Relaxed structures from a DFT study of As on Si's site at the C core of the basal 30° Shockley partial in SiC (P63mc)

They can include metastable forms and reference structures, such as a clean host or a free molecule. Learned potentials proposed many of the starting structures, and made any amorphous part.

The defect in the dipole's cell (AsC448Si447, charge -1), relaxed in r2SCAN:
896
Lattice="19.1785 -20.1684 -0.681 18.2296 20.1684 0.7312 0 0 12.3107" pbc="T T T"
Si 20.82 -2.2 0.13
C 15.399 -0.331 0.069
As 11.777 0.249 0.102
C 17.265 -17.957 0.193
Si 20.833 -17.334 0.197
C 20.9 -5.354 0.24
Si 19.107 -4.729 0.226
C 19.057 -2.834 0.154
C 24.434 -2.801 0.183
Si 15.487 -2.222 0.183
Si 26.209 -2.138 0.196
C 15.549 -15.435 0.286
C 20.883 -15.441 0.251
Si 19.111 -14.809 0.261
C 19.139 -12.913 0.291
C 24.497 -12.923 0.315
Si 15.584 -12.287 0.324
Si 20.924 -12.29 0.292
C 15.592 -10.404 0.323
C 20.932 -10.398 0.302
Si 17.369 -9.772 0.301
Si 22.714 -9.763 0.324
C 17.363 -7.879 0.282
C 22.707 -7.861 0.317
Si 15.582 -7.26 0.297
Si 20.92 -7.244 0.283
C 15.563 -5.376 0.267
Si 13.779 -4.755 0.305
Si 24.475 -4.697 0.277
C 13.738 -2.863 0.259
C 13.805 -12.904 0.364
C 10.258 -10.39 0.427
C 26.287 -10.403 0.385
Si 12.036 -9.77 0.374
C 12.034 -7.89 0.355
Si 10.255 -7.272 0.414
Si 26.286 -7.213 0.392
C 10.254 -5.401 0.425
C 26.282 -5.3 0.358
Si 28.071 -9.77 0.451
C 28.067 -7.857 0.477
Si 8.481 -4.771 0.509
Si 29.895 -4.7 0.544
Si 10.239 -2.292 0.463
C 31.673 -5.352 0.597
C 8.479 -2.9 0.57
C 29.939 -2.802 0.604
C 10.216 -0.498 0.586
C 3.221 -2.842 0.668
Si 5.006 -2.216 0.654
Si 31.752 -2.192 0.691
C 5.079 -0.322 0.746
Si 8.627 0.262 0.728
C 31.877 -0.298 0.838
Si 3.329 0.312 0.775
Si 35.417 0.321 0.84
Si 30.141 0.344 0.911
C 3.42 2.204 0.876
Si 7.032 2.797 0.945
C 8.812 2.143 1.007
C 30.2 2.242 1.026
Si 33.737 2.845 0.962
C 7.078 4.695 1
Si 5.297 5.341 0.967
Si 7.11 7.859 1.042
Si 28.479 2.972 1.142
Si 10.692 5.292 1.124
Si 32.016 5.375 1.07
C 10.689 7.21 1.125
C 28.49 4.828 1.163
Si 26.71 5.422 1.24
C 26.708 7.299 1.232
Si 12.472 7.85 1.206
Si 28.488 7.907 1.173
C 12.464 9.752 1.216
Si 24.928 10.405 1.228
C 24.93 12.284 1.224
Si 12.472 12.921 1.249
C 25 2.253 1.314
C 12.498 4.685 1.257
C 23.184 4.754 1.321
Si 16.078 5.349 1.325
Si 21.406 5.374 1.341
C 16.054 7.246 1.282
C 21.385 7.266 1.309
Si 17.829 7.876 1.303
Si 23.155 7.9 1.284
C 17.819 9.765 1.293
C 23.151 9.778 1.267
Si 14.248 10.388 1.262
Si 19.598 10.4 1.293
C 14.253 12.29 1.283
C 19.603 12.293 1.302
Si 17.828 12.915 1.31
Si 23.161 12.915 1.271
C 17.852 14.805 1.342
C 23.176 14.796 1.303
Si 16.081 15.438 1.34
Si 21.413 15.435 1.34
Si 25.075 0.353 1.435
C 14.349 2.187 1.419
C 19.711 2.216 1.425
Si 12.53 2.792 1.366
Si 17.922 2.836 1.423
Si 23.225 2.866 1.37
C 17.868 4.726 1.356
C 16.129 17.333 1.402
Si 17.921 17.964 1.42
C 23.346 -0.297 1.524
Si 19.811 0.32 1.529
C 17.996 19.859 1.499
C 18.065 -0.322 1.567
Si 14.51 0.294 1.606
C 19.926 -17.959 1.722
Si 18.164 -17.329 1.74
C 16.398 -2.848 1.723
C 21.734 -2.823 1.691
Si 18.153 -2.211 1.679
Si 23.503 -2.182 1.687
C 12.774 -0.371 1.726
C 18.212 -15.439 1.794
Si 16.444 -14.805 1.824
Si 21.788 -14.813 1.8
C 21.815 -12.914 1.83
Si 18.251 -12.29 1.834
C 18.26 -10.402 1.839
Si 20.039 -9.768 1.838
C 14.701 -7.889 1.846
C 20.032 -7.872 1.823
Si 18.249 -7.254 1.815
C 18.229 -5.366 1.777
C 23.584 -5.335 1.818
Si 16.443 -4.741 1.788
Si 21.784 -4.719 1.773
C 27.207 -2.722 1.816
Si 12.847 -2.269 1.813
C 16.469 -12.913 1.854
Si 12.923 -12.274 1.913
Si 23.604 -12.294 1.852
C 12.928 -10.399 1.905
C 23.609 -10.395 1.87
Si 14.705 -9.774 1.866
Si 25.394 -9.761 1.914
C 25.389 -7.848 1.92
Si 12.921 -7.274 1.882
Si 23.599 -7.231 1.861
C 12.912 -5.4 1.866
Si 27.192 -4.655 1.904
Si 9.365 -9.77 1.974
C 9.364 -7.897 1.96
Si 7.59 -7.271 2.025
Si 28.966 -7.226 2.034
Si 11.133 -4.786 1.961
C 11.111 -2.913 1.994
C 7.596 -5.401 2.052
C 28.976 -5.319 2.051
Si 5.837 -4.745 2.112
Si 7.644 -2.243 2.141
Si 29.051 -2.16 2.145
Si 32.581 -4.723 2.161
C 5.862 -2.857 2.176
C 32.63 -2.826 2.229
Si 2.349 -2.207 2.219
Si 34.429 -2.202 2.268
C 7.726 -0.352 2.263
C 2.417 -0.312 2.295
Si 0.665 0.318 2.317
Si 5.981 0.292 2.308
Si 27.636 0.55 2.347
C 34.515 -0.306 2.367
Si 32.759 0.329 2.403
Si 4.333 2.824 2.436
C 29.273 -0.294 2.456
C 6.104 2.185 2.454
C 32.842 2.219 2.497
C 4.386 4.719 2.491
Si 9.766 2.722 2.619
Si 31.091 2.861 2.567
C 9.788 4.647 2.63
C 31.123 4.75 2.615
Si 7.996 5.308 2.563
C 8.006 7.223 2.587
C 27.62 2.369 2.705
Si 29.369 5.42 2.694
C 29.376 7.295 2.703
Si 9.792 7.846 2.654
C 9.787 9.754 2.68
Si 11.569 10.39 2.746
Si 25.852 2.919 2.824
C 25.828 4.792 2.797
Si 13.396 5.327 2.799
Si 24.055 5.399 2.844
C 13.376 7.23 2.759
C 18.723 7.256 2.849
C 24.043 7.283 2.821
Si 15.155 7.865 2.81
Si 20.495 7.886 2.846
Si 25.818 7.907 2.777
C 15.144 9.758 2.807
C 20.487 9.771 2.83
C 25.816 9.779 2.759
Si 16.926 10.394 2.829
Si 22.264 10.406 2.81
C 11.569 12.299 2.773
C 16.932 12.291 2.844
C 22.269 12.293 2.813
Si 15.153 12.914 2.832
Si 20.497 12.917 2.841
C 11.601 2.125 2.882
C 22.36 2.23 2.928
Si 15.245 2.822 2.948
Si 20.581 2.848 2.95
C 15.194 4.713 2.865
C 20.53 4.737 2.891
Si 18.747 5.361 2.888
C 15.177 14.807 2.863
C 20.517 14.803 2.873
Si 18.75 15.437 2.89
C 18.793 17.33 2.948
C 26.056 -0.247 2.989
Si 22.451 0.335 3.043
C 17.047 2.206 2.972
C 15.44 -0.338 3.136
C 20.707 -0.311 3.088
Si 17.172 0.31 3.091
C 19.057 -2.835 3.233
Si 20.819 -2.2 3.209
C 17.265 -17.957 3.27
Si 20.829 -17.332 3.275
C 20.882 -15.44 3.329
Si 19.11 -14.809 3.339
C 15.574 -5.382 3.344
C 20.9 -5.354 3.319
Si 19.108 -4.73 3.304
C 13.768 -2.88 3.333
C 24.45 -2.788 3.26
Si 15.508 -2.227 3.256
Si 26.237 -2.118 3.28
Si 11.762 0.231 3.26
C 15.55 -15.434 3.363
C 13.805 -12.905 3.441
C 19.138 -12.913 3.369
C 24.498 -12.923 3.393
Si 15.584 -12.289 3.401
Si 20.924 -12.29 3.37
C 15.594 -10.407 3.399
C 20.932 -10.398 3.38
Si 17.37 -9.774 3.379
Si 22.714 -9.764 3.402
C 12.035 -7.899 3.432
C 17.367 -7.882 3.36
C 22.707 -7.863 3.395
Si 15.587 -7.265 3.374
Si 20.92 -7.245 3.361
C 26.284 -5.3 3.434
Si 13.792 -4.769 3.383
Si 24.481 -4.69 3.354
C 10.256 -10.391 3.505
C 26.288 -10.404 3.463
Si 12.037 -9.776 3.452
Si 28.071 -9.77 3.529
Si 10.251 -7.293 3.49
Si 26.286 -7.213 3.469
C 10.247 -5.433 3.5
C 28.067 -7.856 3.554
Si 8.479 -4.788 3.589
Si 29.894 -4.701 3.627
Si 10.238 -2.329 3.597
C 31.672 -5.352 3.676
C 8.474 -2.916 3.655
C 3.212 -2.844 3.745
C 29.935 -2.804 3.694
Si 4.992 -2.217 3.731
Si 31.747 -2.188 3.776
C 5.05 -0.324 3.817
Si 3.311 0.313 3.848
C 31.858 -0.294 3.934
Si 8.576 0.252 3.865
Si 35.418 0.321 3.916
Si 30.101 0.352 4.006
C 3.415 2.205 3.954
Si 7.029 2.798 4.029
Si 33.737 2.846 4.039
Si 5.297 5.342 4.046
C 8.807 2.135 4.092
C 30.203 2.24 4.11
C 7.078 4.695 4.079
Si 32.017 5.375 4.147
Si 7.11 7.858 4.12
C 10.21 -0.517 4.158
Si 28.474 2.929 4.229
C 28.485 4.803 4.245
Si 10.697 5.291 4.198
C 10.691 7.21 4.201
C 12.503 4.682 4.324
Si 26.712 5.416 4.318
C 26.709 7.295 4.31
Si 12.472 7.851 4.282
Si 28.486 7.908 4.25
C 12.465 9.753 4.293
C 23.15 9.777 4.344
Si 14.249 10.388 4.339
Si 24.927 10.403 4.306
C 24.929 12.282 4.303
Si 12.472 12.921 4.326
Si 23.16 12.912 4.349
C 25 2.262 4.389
Si 12.535 2.782 4.415
Si 23.226 2.867 4.445
C 17.868 4.726 4.434
C 23.183 4.754 4.398
Si 16.078 5.348 4.403
Si 21.405 5.374 4.418
C 16.054 7.245 4.36
C 21.384 7.266 4.387
Si 17.829 7.876 4.381
Si 23.154 7.899 4.362
C 17.819 9.765 4.37
Si 19.598 10.4 4.371
C 14.253 12.29 4.36
C 19.604 12.293 4.379
Si 17.828 12.915 4.388
C 17.851 14.804 4.419
C 23.172 14.793 4.38
Si 16.081 15.437 4.418
Si 21.41 15.433 4.417
Si 25.115 0.37 4.497
C 14.363 2.187 4.487
C 19.712 2.216 4.504
Si 17.922 2.836 4.502
C 16.129 17.333 4.479
Si 17.92 17.964 4.497
C 23.366 -0.289 4.585
Si 14.541 0.29 4.649
Si 19.81 0.32 4.612
C 17.995 19.859 4.574
C 12.849 -0.374 4.716
C 18.065 -0.321 4.651
C 19.923 -17.958 4.8
Si 18.162 -17.329 4.819
C 16.402 -2.848 4.805
C 21.737 -2.82 4.768
Si 18.155 -2.21 4.76
Si 23.508 -2.174 4.76
C 18.211 -15.439 4.873
Si 16.443 -14.806 4.903
Si 21.787 -14.812 4.878
C 16.469 -12.913 4.933
C 21.815 -12.913 4.908
Si 18.25 -12.29 4.913
Si 23.605 -12.295 4.931
C 18.26 -10.403 4.917
C 23.61 -10.396 4.948
Si 14.708 -9.779 4.944
Si 20.039 -9.769 4.916
C 14.709 -7.898 4.923
C 20.033 -7.873 4.902
Si 18.25 -7.254 4.893
Si 23.599 -7.231 4.937
C 12.933 -5.427 4.941
C 18.231 -5.367 4.856
C 23.585 -5.335 4.893
Si 16.445 -4.741 4.867
Si 21.786 -4.717 4.85
C 27.198 -2.732 4.897
Si 12.877 -2.269 4.872
Si 12.924 -12.275 4.991
C 12.93 -10.4 4.984
Si 25.394 -9.761 4.992
C 9.363 -7.9 5.042
C 25.389 -7.848 4.998
Si 12.931 -7.291 4.959
Si 11.156 -4.842 5.019
Si 27.189 -4.659 4.982
C 11.172 -3.016 5.022
Si 9.364 -9.773 5.054
Si 7.589 -7.274 5.105
Si 28.965 -7.227 5.112
C 7.591 -5.404 5.132
C 28.973 -5.323 5.13
Si 5.831 -4.751 5.189
Si 32.583 -4.725 5.238
Si 7.608 -2.245 5.215
Si 29.022 -2.149 5.224
C 5.842 -2.867 5.251
C 32.635 -2.829 5.304
Si 2.345 -2.207 5.298
Si 34.432 -2.202 5.345
C 7.614 -0.356 5.331
C 2.411 -0.312 5.374
C 34.523 -0.307 5.442
Si 0.66 0.318 5.396
Si 5.924 0.298 5.386
C 29.161 -0.263 5.517
Si 32.772 0.33 5.472
C 6.093 2.187 5.532
Si 4.328 2.829 5.515
C 32.846 2.22 5.574
Si 31.095 2.864 5.641
C 4.384 4.721 5.569
Si 8.002 5.304 5.64
Si 9.794 2.724 5.692
C 9.796 4.647 5.705
C 31.125 4.751 5.692
C 8.008 7.22 5.664
Si 9.793 7.846 5.731
C 27.591 2.373 5.778
Si 29.37 5.422 5.764
C 13.376 7.229 5.836
C 29.376 7.296 5.778
C 9.787 9.754 5.757
C 25.815 9.777 5.837
Si 11.569 10.39 5.823
C 10.249 -0.525 5.91
C 11.643 2.148 5.945
Si 25.838 2.93 5.899
C 15.193 4.713 5.942
C 25.822 4.798 5.877
Si 13.394 5.324 5.873
Si 24.051 5.402 5.922
C 18.722 7.255 5.927
C 24.041 7.284 5.899
Si 15.154 7.864 5.887
Si 20.495 7.886 5.924
Si 25.817 7.905 5.854
C 15.144 9.758 5.884
C 20.487 9.771 5.908
Si 16.926 10.394 5.907
Si 22.263 10.405 5.889
C 11.57 12.299 5.85
C 16.932 12.29 5.921
C 22.268 12.292 5.891
Si 15.153 12.914 5.909
Si 20.497 12.917 5.919
C 15.178 14.806 5.941
C 25.949 -0.285 6.046
C 22.364 2.23 6.006
Si 15.242 2.821 6.022
Si 20.582 2.848 6.028
C 20.53 4.736 5.97
Si 18.747 5.361 5.966
C 20.515 14.802 5.951
Si 18.749 15.437 5.968
C 18.79 17.33 6.026
Si 22.462 0.336 6.114
Si 27.59 0.554 6.142
C 17.045 2.206 6.051
C 15.424 -0.333 6.219
C 20.714 -0.311 6.166
Si 11.881 0.251 6.178
Si 17.161 0.31 6.174
C 17.264 -17.957 6.349
C 19.059 -2.834 6.313
C 24.434 -2.8 6.339
Si 15.503 -2.222 6.336
Si 20.822 -2.199 6.287
Si 20.828 -17.331 6.353
C 15.549 -15.435 6.442
C 20.881 -15.44 6.406
Si 19.11 -14.808 6.417
C 19.138 -12.913 6.447
Si 20.924 -12.29 6.448
C 17.366 -7.882 6.438
Si 20.92 -7.245 6.439
C 15.572 -5.381 6.422
C 20.901 -5.354 6.396
Si 19.109 -4.73 6.383
Si 24.475 -4.697 6.433
C 13.764 -2.874 6.412
Si 26.209 -2.138 6.352
C 13.804 -12.905 6.52
C 24.501 -12.927 6.471
Si 15.584 -12.289 6.481
C 15.594 -10.407 6.48
C 20.932 -10.398 6.458
C 26.288 -10.404 6.54
Si 12.037 -9.776 6.531
Si 17.37 -9.773 6.457
Si 22.714 -9.764 6.479
C 12.035 -7.898 6.511
C 22.708 -7.861 6.473
Si 15.586 -7.264 6.452
Si 26.286 -7.213 6.548
C 26.282 -5.3 6.514
Si 13.79 -4.763 6.46
Si 10.265 -2.325 6.507
C 10.257 -10.392 6.584
Si 28.071 -9.771 6.607
C 28.067 -7.857 6.633
Si 10.252 -7.29 6.571
C 10.25 -5.429 6.573
Si 8.484 -4.778 6.659
Si 29.895 -4.7 6.699
C 8.49 -2.903 6.706
C 31.673 -5.352 6.753
C 3.209 -2.845 6.824
C 29.939 -2.802 6.76
Si 4.988 -2.217 6.811
Si 31.753 -2.192 6.846
Si 8.678 0.219 6.813
C 5.032 -0.325 6.901
Si 3.303 0.314 6.932
C 31.878 -0.298 6.993
Si 35.416 0.321 6.996
C 3.413 2.206 7.032
Si 30.141 0.344 7.066
Si 7.049 2.776 7.101
Si 33.736 2.845 7.118
Si 5.303 5.335 7.122
C 8.847 2.108 7.155
C 30.201 2.242 7.181
C 7.088 4.682 7.154
Si 32.015 5.375 7.226
Si 7.112 7.857 7.197
Si 28.48 2.972 7.297
C 28.49 4.827 7.319
Si 10.698 5.292 7.277
C 10.691 7.211 7.279
Si 28.487 7.906 7.329
C 12.503 4.69 7.404
Si 26.71 5.422 7.396
C 16.053 7.245 7.438
C 26.708 7.298 7.388
Si 12.472 7.85 7.36
Si 23.154 7.899 7.44
C 12.465 9.752 7.371
C 17.818 9.765 7.448
C 23.15 9.777 7.423
Si 14.249 10.388 7.417
Si 19.597 10.4 7.449
Si 24.927 10.403 7.385
C 14.253 12.29 7.438
C 24.929 12.282 7.382
Si 12.473 12.921 7.404
Si 23.16 12.912 7.428
C 25 2.253 7.47
Si 12.535 2.792 7.49
Si 23.225 2.866 7.526
C 17.867 4.726 7.512
C 23.183 4.753 7.477
Si 16.077 5.347 7.48
Si 21.405 5.374 7.497
C 21.385 7.265 7.465
Si 17.828 7.876 7.459
C 19.603 12.292 7.457
Si 17.828 12.915 7.466
C 17.851 14.804 7.498
C 23.172 14.792 7.46
Si 16.081 15.438 7.496
Si 21.409 15.433 7.496
Si 25.076 0.353 7.592
C 14.356 2.191 7.565
C 19.71 2.216 7.582
Si 17.92 2.836 7.579
C 16.128 17.333 7.558
Si 17.919 17.964 7.576
C 18.061 -0.321 7.729
C 23.347 -0.297 7.681
Si 14.485 0.293 7.722
Si 19.809 0.32 7.689
C 17.993 19.859 7.656
C 21.734 -2.823 7.849
Si 18.152 -2.21 7.839
Si 23.503 -2.182 7.843
C 12.749 -0.356 7.778
C 19.924 -17.958 7.879
Si 18.163 -17.329 7.897
C 18.229 -5.365 7.934
Si 16.442 -4.739 7.945
Si 21.784 -4.718 7.929
C 16.397 -2.846 7.884
Si 12.843 -2.243 7.934
C 18.211 -15.439 7.95
Si 16.444 -14.805 7.981
Si 21.789 -14.814 7.954
C 16.469 -12.913 8.011
C 21.816 -12.914 7.985
Si 18.25 -12.29 7.991
Si 23.606 -12.296 8.007
C 18.26 -10.402 7.996
C 23.61 -10.397 8.025
Si 14.704 -9.774 8.022
Si 20.039 -9.768 7.994
C 14.701 -7.888 8
C 20.032 -7.872 7.979
Si 12.921 -7.273 8.036
Si 18.249 -7.253 7.971
Si 23.599 -7.231 8.016
C 12.913 -5.399 8.016
C 23.584 -5.335 7.974
C 27.207 -2.722 7.971
Si 12.923 -12.274 8.07
C 12.928 -10.398 8.063
Si 9.365 -9.769 8.133
Si 25.394 -9.762 8.069
C 9.364 -7.895 8.122
C 25.389 -7.849 8.076
Si 11.135 -4.778 8.084
Si 27.192 -4.656 8.059
C 11.117 -2.908 8.066
Si 7.591 -7.268 8.181
Si 28.966 -7.226 8.189
C 7.598 -5.397 8.206
C 28.976 -5.319 8.207
Si 5.838 -4.745 8.264
Si 32.581 -4.723 8.316
C 5.861 -2.859 8.321
Si 7.644 -2.236 8.281
Si 29.052 -2.16 8.3
C 32.63 -2.826 8.385
Si 2.347 -2.207 8.377
Si 34.429 -2.202 8.424
C 7.702 -0.354 8.353
Si 5.974 0.29 8.432
C 2.411 -0.312 8.457
C 34.516 -0.306 8.524
Si 0.662 0.319 8.477
Si 27.636 0.55 8.503
C 29.273 -0.294 8.611
Si 32.759 0.329 8.559
C 6.106 2.181 8.603
Si 4.337 2.823 8.588
C 4.388 4.717 8.645
C 32.842 2.219 8.652
Si 31.091 2.861 8.722
Si 8.003 5.303 8.716
C 8.008 7.22 8.741
Si 9.792 2.713 8.769
C 9.794 4.645 8.78
C 31.123 4.75 8.771
Si 9.792 7.846 8.808
C 9.787 9.754 8.835
C 27.62 2.369 8.861
Si 29.369 5.42 8.85
C 13.375 7.23 8.915
C 29.376 7.296 8.86
Si 25.818 7.907 8.933
C 25.816 9.779 8.916
Si 11.569 10.39 8.901
C 11.57 12.299 8.928
C 11.637 2.162 9.023
Si 25.853 2.919 8.98
C 15.191 4.712 9.021
C 20.529 4.737 9.048
C 25.828 4.792 8.953
Si 13.393 5.326 8.951
Si 18.746 5.361 9.044
Si 24.055 5.399 9
C 18.722 7.255 9.005
C 24.044 7.283 8.976
Si 15.154 7.864 8.965
Si 20.494 7.886 9.001
C 15.144 9.758 8.962
C 20.487 9.771 8.986
Si 16.926 10.394 8.985
Si 22.263 10.406 8.967
C 16.932 12.29 8.999
C 22.268 12.292 8.97
Si 15.153 12.914 8.987
Si 20.497 12.917 8.997
C 15.177 14.807 9.019
C 20.516 14.802 9.03
Si 18.75 15.437 9.047
C 26.056 -0.247 9.145
C 17.04 2.205 9.129
C 22.359 2.23 9.084
Si 15.24 2.82 9.098
Si 20.579 2.848 9.106
C 18.791 17.33 9.105
C 20.704 -0.312 9.246
Si 17.146 0.309 9.246
Si 22.449 0.335 9.2
C 15.395 -0.333 9.289
Si 11.78 0.263 9.269
C 17.265 -17.957 9.426
Si 20.833 -17.334 9.429
C 19.054 -2.834 9.391
C 24.451 -2.788 9.416
Si 15.487 -2.222 9.411
Si 20.817 -2.2 9.366
Si 26.238 -2.118 9.435
C 15.55 -15.434 9.519
C 20.884 -15.441 9.483
Si 19.111 -14.809 9.494
C 19.139 -12.913 9.524
C 24.498 -12.924 9.548
Si 20.924 -12.29 9.525
C 20.932 -10.398 9.536
Si 17.369 -9.771 9.535
C 17.363 -7.879 9.515
Si 15.582 -7.259 9.529
Si 20.919 -7.245 9.517
C 15.564 -5.375 9.499
C 20.899 -5.354 9.475
Si 13.779 -4.753 9.534
Si 19.106 -4.729 9.461
Si 24.481 -4.691 9.51
C 13.739 -2.862 9.482
C 10.212 -0.476 9.484
C 13.805 -12.904 9.598
Si 15.584 -12.287 9.558
C 15.592 -10.404 9.557
C 26.288 -10.404 9.618
Si 12.036 -9.77 9.608
Si 22.714 -9.764 9.557
C 12.034 -7.89 9.588
C 22.707 -7.863 9.55
Si 10.255 -7.27 9.645
Si 26.286 -7.213 9.624
C 10.254 -5.401 9.647
C 26.284 -5.3 9.59
Si 10.236 -2.253 9.63
C 10.257 -10.388 9.662
Si 28.071 -9.771 9.684
C 28.067 -7.857 9.71
Si 8.483 -4.765 9.738
C 31.672 -5.352 9.831
Si 29.894 -4.701 9.782
C 8.481 -2.9 9.792
C 29.935 -2.804 9.85
C 3.22 -2.842 9.9
Si 5.005 -2.216 9.884
Si 31.747 -2.188 9.931
Si 8.658 0.241 9.931
C 5.071 -0.324 9.967
Si 3.325 0.312 10.003
C 31.857 -0.294 10.09
Si 35.419 0.321 10.074
C 3.42 2.204 10.107
Si 30.101 0.352 10.162
C 8.822 2.134 10.236
Si 7.041 2.789 10.176
Si 33.737 2.846 10.195
C 7.081 4.691 10.232
Si 5.3 5.339 10.199
C 30.203 2.24 10.265
Si 32.017 5.375 10.303
Si 7.111 7.858 10.274
Si 28.474 2.929 10.384
C 28.485 4.803 10.4
Si 10.694 5.292 10.351
C 10.69 7.21 10.357
Si 12.472 7.849 10.438
Si 28.487 7.91 10.406
C 12.465 9.752 10.449
C 25 2.262 10.544
C 12.501 4.688 10.487
Si 26.712 5.417 10.474
C 16.053 7.245 10.516
C 21.385 7.266 10.542
C 26.709 7.296 10.465
Si 17.828 7.876 10.537
Si 23.155 7.9 10.517
C 17.818 9.765 10.526
C 23.151 9.778 10.5
Si 14.248 10.388 10.495
Si 19.597 10.4 10.527
Si 24.928 10.406 10.462
C 14.253 12.29 10.516
C 19.603 12.293 10.535
C 24.931 12.286 10.459
Si 12.472 12.921 10.482
Si 17.828 12.915 10.543
Si 23.161 12.915 10.505
C 23.176 14.796 10.536
C 14.355 2.191 10.649
Si 12.539 2.793 10.553
Si 23.226 2.867 10.601
C 17.866 4.725 10.59
C 23.183 4.755 10.554
Si 16.076 5.347 10.559
Si 21.405 5.375 10.574
C 17.852 14.804 10.575
Si 16.081 15.437 10.574
Si 21.413 15.435 10.572
C 16.13 17.333 10.635
C 23.366 -0.289 10.74
Si 25.115 0.37 10.652
C 19.707 2.215 10.66
Si 17.917 2.835 10.658
Si 17.921 17.964 10.654
C 17.996 19.859 10.734
C 18.049 -0.321 10.805
Si 14.501 0.298 10.815
Si 19.801 0.319 10.766
C 21.738 -2.82 10.922
Si 18.145 -2.21 10.915
Si 23.508 -2.174 10.915
C 12.775 -0.366 10.853
C 19.927 -17.959 10.956
Si 18.164 -17.33 10.974
C 18.212 -15.44 11.028
Si 21.788 -14.813 11.032
Si 18.247 -7.252 11.048
C 18.225 -5.364 11.011
C 23.585 -5.335 11.048
Si 16.437 -4.737 11.022
Si 21.786 -4.717 11.005
C 16.387 -2.843 10.96
Si 12.836 -2.259 11.022
Si 16.444 -14.806 11.058
C 16.469 -12.913 11.088
C 21.816 -12.914 11.062
Si 12.923 -12.272 11.146
Si 18.25 -12.29 11.068
Si 23.605 -12.294 11.085
C 12.928 -10.396 11.139
C 18.259 -10.402 11.072
C 23.61 -10.396 11.102
Si 14.704 -9.771 11.099
Si 20.038 -9.768 11.071
Si 25.394 -9.761 11.147
C 14.7 -7.885 11.078
C 20.031 -7.872 11.057
Si 12.92 -7.268 11.114
Si 23.599 -7.231 11.092
C 12.91 -5.394 11.096
Si 27.189 -4.659 11.137
C 27.198 -2.732 11.052
Si 9.367 -9.764 11.209
C 9.367 -7.886 11.196
C 25.389 -7.848 11.153
Si 11.131 -4.768 11.174
C 11.106 -2.905 11.181
Si 7.592 -7.265 11.258
Si 28.965 -7.227 11.267
C 7.599 -5.395 11.285
C 28.974 -5.323 11.285
Si 5.84 -4.743 11.343
Si 32.583 -4.725 11.393
C 5.863 -2.857 11.405
Si 7.644 -2.229 11.363
Si 29.022 -2.149 11.379
C 32.635 -2.829 11.46
Si 2.354 -2.207 11.453
Si 34.432 -2.202 11.5
C 2.426 -0.312 11.532
C 7.699 -0.344 11.465
Si 5.979 0.295 11.522
C 34.523 -0.307 11.598
Si 0.67 0.318 11.553
Si 32.772 0.33 11.628
C 29.161 -0.263 11.672
C 6.103 2.188 11.682
C 32.845 2.22 11.73
Si 4.335 2.825 11.666
C 4.386 4.719 11.723
Si 9.753 2.734 11.841
Si 31.095 2.864 11.796
C 31.125 4.751 11.847
Si 7.996 5.308 11.793
C 8.006 7.223 11.819
C 27.591 2.373 11.933
C 9.791 4.652 11.86
Si 29.371 5.422 11.919
C 29.377 7.297 11.933
Si 9.792 7.846 11.886
C 9.787 9.754 11.913
C 25.822 4.799 12.032
Si 13.392 5.324 12.033
C 13.374 7.228 11.994
Si 15.153 7.864 12.043
Si 25.818 7.908 12.01
C 15.144 9.758 12.04
C 25.817 9.782 11.992
Si 11.569 10.39 11.979
Si 22.264 10.406 12.044
C 11.569 12.299 12.006
C 22.269 12.294 12.047
C 11.62 2.192 12.112
Si 25.838 2.93 12.054
C 15.191 4.712 12.101
C 20.53 4.736 12.124
Si 18.747 5.361 12.12
Si 24.052 5.403 12.077
C 18.723 7.255 12.082
C 24.043 7.286 12.054
Si 20.495 7.886 12.079
C 20.487 9.771 12.064
Si 16.926 10.394 12.062
C 16.932 12.29 12.077
Si 15.153 12.914 12.065
Si 20.497 12.918 12.075
C 15.178 14.806 12.097
C 20.518 14.804 12.107
Si 18.751 15.437 12.124
C 25.949 -0.285 12.201
C 17.039 2.206 12.209
C 22.363 2.23 12.161
Si 15.237 2.822 12.182
Si 20.581 2.847 12.182
C 18.795 17.331 12.182
C 20.713 -0.312 12.317
Si 17.148 0.31 12.33
Si 22.461 0.336 12.267
Si 27.59 0.555 12.297
